Relaxed structures from a DFT study of S on O's site next to Sr on Hf's site in HfO2 (P21/c); at a 3-fold site of O

They can include metastable forms, forms that only their symmetry keeps from distorting, and reference structures, such as a clean host or a free molecule. Many lattices were held, and may come from another functional. Learned potentials proposed many of the starting structures, and made any amorphous part.

A supercell with the defect (31 Hf, 63 O, 1 S and 1 Sr atoms, charge +4), relaxed in HSE06:
96
Lattice="1.7293 0 -10.4475 9.3624 0 5.2101 -5.1136 -10.3633 0.0068" pbc="T T T"
Sr 3.049 -0.502 -8.988
S -1.817 -7.977 -8.564
O -0.975 -6.682 -8.461
O 1.084 -9.039 -7.959
O 0.988 -3.938 -7.966
O 1.517 -6.474 -7.763
O 1.37 -1.486 -7.718
O -1.507 -8.871 -7.353
O 3.365 -4.243 -7.034
Hf 5.045 -5.381 -6.745
Hf -0.01 -5.379 -6.644
Hf 5.258 -0.114 -6.58
Hf 2.275 -7.94 -6.281
Hf 7.302 -2.879 -6.343
Hf 2.135 -2.791 -6.319
O 3.774 -1.398 -6.299
O 3.952 -6.893 -6.011
O 8.795 -1.635 -6.004
O -1.326 -6.718 -5.841
O 5.815 -9.042 -5.374
O 5.663 -3.872 -5.355
O 0.699 -9.038 -5.294
O 0.63 -3.937 -5.327
O 1.117 -6.432 -5.11
O 6.261 -6.41 -5.088
O 1.097 -1.254 -5.102
O 6.162 -1.229 -5.138
O -2.077 -8.831 -4.594
O 8.045 -3.65 -4.55
O 2.95 -3.409 -4.47
O 3.007 -8.664 -4.415
Hf 9.645 -2.42 -4.158
Hf 4.743 -7.662 -4.077
Hf -0.461 -7.546 -4.13
Hf -0.467 -2.368 -4.125
Hf 4.625 -2.341 -4.126
Hf -3.391 -10.155 -3.666
Hf 1.795 -10.135 -3.656
Hf 1.804 -4.948 -3.694
Hf 6.693 -4.9 -3.723
O 3.505 -6.049 -3.42
O 8.5 -0.954 -3.372
O -1.723 -6.231 -3.25
O 3.409 -0.946 -3.33
O 5.277 -3.785 -2.764
O 0.202 -9.03 -2.726
O 0.214 -3.841 -2.731
O 5.218 -8.961 -2.481
O 0.699 -6.499 -2.53
O 0.66 -1.301 -2.503
O 5.766 -1.327 -2.53
O 5.782 -6.416 -2.428
O 7.68 -4.31 -1.979
O -2.553 -9.36 -1.868
O 2.5 -9.526 -1.794
O 2.533 -4.224 -1.789
Hf 4.225 -0.202 -1.557
Hf -0.853 -5.406 -1.515
Hf 4.158 -5.414 -1.543
Hf 9.367 -0.213 -1.542
Hf 1.393 -7.993 -1.163
Hf 1.259 -2.762 -1.109
Hf 6.534 -2.801 -1.141
Hf 6.238 -7.892 -0.88
O 3.079 -6.939 -0.806
O 8.154 -1.711 -0.768
O -2.033 -6.808 -0.606
O 2.894 -1.444 -0.519
O 4.911 -3.943 -0.169
O -0.194 -9.113 -0.143
O -0.189 -3.962 -0.11
O 4.809 -9.109 0.029
O -0.008 -1.431 -0.048
O 0.415 -6.397 0.063
O 5.392 -1.301 0.05
O 5.286 -6.442 0.187
O 7.234 -3.557 0.714
O -2.791 -8.721 0.776
O 1.99 -8.608 0.836
O 2.022 -3.213 0.927
Hf 3.958 -2.572 0.937
Hf -0.922 -7.558 0.985
Hf 3.702 -7.56 1.152
Hf 0.917 -10.186 1.514
Hf 6.088 -5.005 1.545
Hf 0.911 -4.867 1.542
O 2.603 -5.975 1.808
O 7.665 -0.941 1.862
O 4.414 -9.027 2.526
O 4.514 -3.889 2.469
O 4.563 -1.301 2.557
O 4.88 -6.516 2.746
O 6.832 -4.261 3.346
O 1.588 -9.511 3.415
Hf 8.426 -0.203 3.731
Hf 5.544 -7.949 4.04

A supercell with the defect (31 Hf, 63 O, 1 S and 1 Sr atoms, charge +4), relaxed in PBEsol:
96
Lattice="1.7293 0 -10.4475 9.3624 0 5.2101 -5.1136 -10.3633 0.0068" pbc="T T T"
Sr 3.068 -0.507 -8.992
S -1.836 -7.972 -8.57
O -0.97 -6.654 -8.469
O 0.979 -3.931 -7.956
O 1.07 -9.03 -7.948
O 1.529 -6.47 -7.762
O 1.384 -1.48 -7.726
O -1.51 -8.885 -7.345
O 3.362 -4.254 -7.021
Hf 5.053 -5.384 -6.745
Hf -0.007 -5.389 -6.648
Hf 5.256 -0.112 -6.581
Hf 2.265 -7.943 -6.285
Hf 7.294 -2.875 -6.342
Hf 2.127 -2.799 -6.32
O 3.779 -1.414 -6.286
O 3.962 -6.912 -6.028
O 8.807 -1.64 -6.017
O -1.326 -6.728 -5.85
O 5.812 -9.046 -5.368
O 5.655 -3.875 -5.35
O 0.69 -9.04 -5.283
O 0.621 -3.942 -5.317
O 1.124 -6.435 -5.112
O 6.272 -6.413 -5.097
O 1.106 -1.254 -5.108
O 6.182 -1.231 -5.141
O -2.073 -8.834 -4.587
O 8.045 -3.642 -4.541
O 2.944 -3.406 -4.459
O 2.996 -8.648 -4.402
Hf 9.653 -2.413 -4.159
Hf 4.744 -7.658 -4.08
Hf -0.455 -7.542 -4.126
Hf -0.461 -2.363 -4.126
Hf 4.63 -2.337 -4.134
Hf -3.396 -10.151 -3.666
Hf 1.789 -10.13 -3.657
Hf 1.799 -4.944 -3.695
Hf 6.694 -4.899 -3.723
O 3.516 -6.04 -3.435
O 8.51 -0.939 -3.385
O -1.723 -6.224 -3.258
O 3.408 -0.944 -3.337
O 5.268 -3.788 -2.753
O 0.19 -9.03 -2.718
O 0.205 -3.842 -2.725
O 5.215 -8.96 -2.484
O 0.706 -6.502 -2.533
O 0.666 -1.304 -2.508
O 5.774 -1.331 -2.536
O 5.796 -6.425 -2.437
O 7.676 -4.317 -1.968
O -2.553 -9.366 -1.862
O 2.493 -9.54 -1.777
O 2.527 -4.237 -1.775
Hf 4.231 -0.211 -1.558
Hf -0.847 -5.407 -1.514
Hf 4.164 -5.42 -1.542
Hf 9.373 -0.218 -1.541
Hf 1.382 -7.999 -1.16
Hf 1.257 -2.764 -1.109
Hf 6.528 -2.809 -1.144
Hf 6.238 -7.902 -0.882
O 3.083 -6.955 -0.819
O 8.163 -1.724 -0.784
O -2.036 -6.812 -0.616
O 2.89 -1.448 -0.525
O 4.909 -3.949 -0.162
O -0.205 -9.119 -0.137
O -0.199 -3.953 -0.102
O 4.799 -9.115 0.029
O 0 -1.419 -0.049
O 5.392 -1.297 0.045
O 0.42 -6.384 0.058
O 5.288 -6.436 0.178
O 7.227 -3.542 0.728
O -2.786 -8.726 0.762
O 1.972 -8.585 0.854
O 2.009 -3.189 0.947
Hf 3.959 -2.568 0.94
Hf -0.924 -7.551 0.987
Hf 3.705 -7.554 1.151
Hf 0.906 -10.183 1.515
Hf 6.078 -4.999 1.546
Hf 0.907 -4.861 1.541
O 2.612 -5.956 1.789
O 7.674 -0.92 1.842
O 4.404 -9.027 2.528
O 4.499 -3.887 2.479
O 4.576 -1.301 2.556
O 4.886 -6.516 2.734
O 1.572 -9.53 3.43
O 6.825 -4.268 3.358
Hf 8.432 -0.201 3.729
Hf 5.543 -7.953 4.041

A supercell with the defect (31 Hf, 63 O, 1 S and 1 Sr atoms, charge +4), relaxed in RPBE:
96
Lattice="1.7293 0 -10.4475 9.3624 0 5.2101 -5.1136 -10.3633 0.0068" pbc="T T T"
Sr 3.096 -0.53 -8.972
S -1.82 -7.988 -8.571
O -0.96 -6.662 -8.466
O 0.962 -3.932 -7.958
O 1.058 -9.022 -7.946
O 1.553 -6.464 -7.768
O 1.393 -1.477 -7.728
O -1.504 -8.9 -7.335
O 3.342 -4.28 -6.993
Hf -0.01 -5.387 -6.65
Hf 5.054 -5.377 -6.746
Hf 5.247 -0.1 -6.582
Hf 2.266 -7.937 -6.292
Hf 7.289 -2.865 -6.346
Hf 2.122 -2.797 -6.317
O 3.78 -1.422 -6.289
O 3.99 -6.947 -6.072
O 8.821 -1.655 -6.042
O -1.339 -6.717 -5.845
O 5.816 -9.053 -5.352
O 5.639 -3.873 -5.351
O 0.683 -9.036 -5.282
O 0.607 -3.944 -5.313
O 1.134 -6.436 -5.12
O 6.281 -6.409 -5.102
O 1.115 -1.252 -5.108
O 6.194 -1.23 -5.149
O -2.061 -8.865 -4.611
O 8.044 -3.647 -4.54
O 2.983 -8.625 -4.376
O 2.929 -3.396 -4.441
Hf 9.657 -2.416 -4.162
Hf 4.748 -7.666 -4.079
Hf -0.461 -7.548 -4.13
Hf -0.463 -2.367 -4.125
Hf 4.625 -2.338 -4.141
Hf -3.398 -10.15 -3.665
Hf 1.789 -10.134 -3.661
Hf 1.798 -4.949 -3.696
Hf 6.691 -4.902 -3.724
O 3.531 -6.02 -3.464
O 8.52 -0.925 -3.407
O 3.402 -0.952 -3.336
O -1.741 -6.251 -3.246
O 0.179 -9.03 -2.721
O 0.193 -3.842 -2.723
O 5.252 -3.79 -2.749
O 5.22 -8.974 -2.493
O 0.714 -6.503 -2.543
O 0.673 -1.302 -2.506
O 5.783 -1.334 -2.545
O 5.801 -6.432 -2.437
O 7.671 -4.32 -1.966
O -2.544 -9.348 -1.871
O 2.471 -9.569 -1.747
O 2.515 -4.247 -1.744
Hf 4.233 -0.21 -1.562
Hf -0.85 -5.399 -1.516
Hf 4.164 -5.418 -1.543
Hf 9.372 -0.218 -1.54
Hf 1.381 -7.996 -1.168
Hf 1.256 -2.751 -1.107
Hf 6.525 -2.809 -1.148
Hf 6.234 -7.909 -0.887
O 3.101 -6.985 -0.849
O 8.177 -1.745 -0.805
O -2.041 -6.798 -0.601
O 2.886 -1.437 -0.527
O 4.897 -3.953 -0.16
O -0.211 -9.123 -0.142
O -0.209 -3.943 -0.099
O 4.78 -9.116 0.033
O 0.436 -6.37 0.044
O 0.009 -1.4 -0.039
O 5.402 -1.3 0.043
O 5.291 -6.438 0.177
O 7.224 -3.544 0.735
O -2.767 -8.752 0.765
O 1.936 -8.545 0.894
Hf 3.95 -2.568 0.942
Hf -0.909 -7.546 0.984
O 1.986 -3.145 0.993
Hf 3.697 -7.554 1.155
Hf 0.901 -10.189 1.516
Hf 6.074 -5.005 1.545
Hf 0.91 -4.855 1.539
O 2.643 -5.906 1.746
O 7.686 -0.899 1.819
O 4.389 -9.023 2.536
O 4.488 -3.882 2.483
O 4.569 -1.294 2.548
O 4.894 -6.514 2.732
O 6.822 -4.265 3.36
O 1.544 -9.563 3.462
Hf 8.432 -0.189 3.738
Hf 5.547 -7.945 4.046

A supercell with the defect (31 Hf, 63 O, 1 S and 1 Sr atoms, charge +4), relaxed in r2SCAN:
96
Lattice="1.7293 0 -10.4475 9.3624 0 5.2101 -5.1136 -10.3633 0.0068" pbc="T T T"
Sr 3.065 -0.508 -8.982
S -1.81 -7.979 -8.561
O -0.963 -6.669 -8.461
O 1.074 -9.032 -7.955
O 0.977 -3.939 -7.964
O 1.535 -6.472 -7.765
O 1.376 -1.488 -7.721
O -1.497 -8.883 -7.342
O 3.357 -4.256 -7.02
Hf 5.051 -5.379 -6.745
Hf -0.009 -5.384 -6.649
Hf 5.253 -0.105 -6.583
Hf 2.27 -7.938 -6.285
Hf 7.292 -2.871 -6.344
Hf 2.129 -2.795 -6.318
O 3.776 -1.409 -6.294
O 3.964 -6.91 -6.03
O 8.802 -1.64 -6.018
O -1.329 -6.723 -5.848
O 5.813 -9.045 -5.367
O 5.652 -3.872 -5.352
O 0.691 -9.037 -5.29
O 0.62 -3.939 -5.322
O 1.124 -6.434 -5.115
O 6.269 -6.41 -5.094
O 1.105 -1.255 -5.105
O 6.174 -1.23 -5.142
O -2.074 -8.839 -4.595
O 8.043 -3.648 -4.545
O 2.942 -3.406 -4.458
O 2.997 -8.651 -4.401
Hf 9.65 -2.42 -4.16
Hf 4.743 -7.662 -4.077
Hf -0.459 -7.547 -4.129
Hf -0.464 -2.37 -4.126
Hf 4.626 -2.341 -4.131
Hf -3.395 -10.154 -3.667
Hf 1.791 -10.136 -3.659
Hf 1.799 -4.95 -3.696
Hf 6.693 -4.902 -3.722
O 3.513 -6.04 -3.435
O 8.506 -0.945 -3.386
O -1.726 -6.233 -3.253
O 3.409 -0.944 -3.335
O 5.266 -3.789 -2.755
O 0.192 -9.03 -2.725
O 0.203 -3.842 -2.727
O 5.217 -8.968 -2.486
O 0.706 -6.5 -2.535
O 0.667 -1.302 -2.506
O 5.775 -1.33 -2.535
O 5.787 -6.421 -2.431
O 7.676 -4.315 -1.972
O -2.551 -9.357 -1.866
O 2.491 -9.54 -1.779
O 2.525 -4.233 -1.773
Hf 4.229 -0.204 -1.558
Hf -0.851 -5.401 -1.516
Hf 4.162 -5.413 -1.541
Hf 9.368 -0.217 -1.54
Hf 1.389 -7.994 -1.165
Hf 1.257 -2.757 -1.108
Hf 6.528 -2.805 -1.143
Hf 6.237 -7.899 -0.886
O 3.087 -6.954 -0.821
O 8.161 -1.724 -0.782
O -2.036 -6.805 -0.607
O 2.892 -1.442 -0.524
O 4.904 -3.947 -0.163
O -0.201 -9.116 -0.143
O -0.2 -3.954 -0.105
O 4.798 -9.113 0.028
O -0.002 -1.422 -0.047
O 5.396 -1.3 0.048
O 0.424 -6.387 0.055
O 5.29 -6.441 0.183
O 7.229 -3.552 0.723
O -2.779 -8.726 0.772
O 1.974 -8.587 0.853
O 2.008 -3.188 0.95
Hf 3.955 -2.569 0.942
Hf -0.915 -7.552 0.985
Hf 3.704 -7.559 1.152
Hf 0.911 -10.187 1.513
Hf 6.08 -5.006 1.546
Hf 0.91 -4.865 1.539
O 2.617 -5.953 1.786
O 7.673 -0.927 1.845
O 4.405 -9.027 2.529
O 4.499 -3.887 2.476
O 4.572 -1.299 2.556
O 4.888 -6.515 2.74
O 1.576 -9.526 3.428
O 6.825 -4.264 3.354
Hf 8.43 -0.198 3.733
Hf 5.546 -7.947 4.044
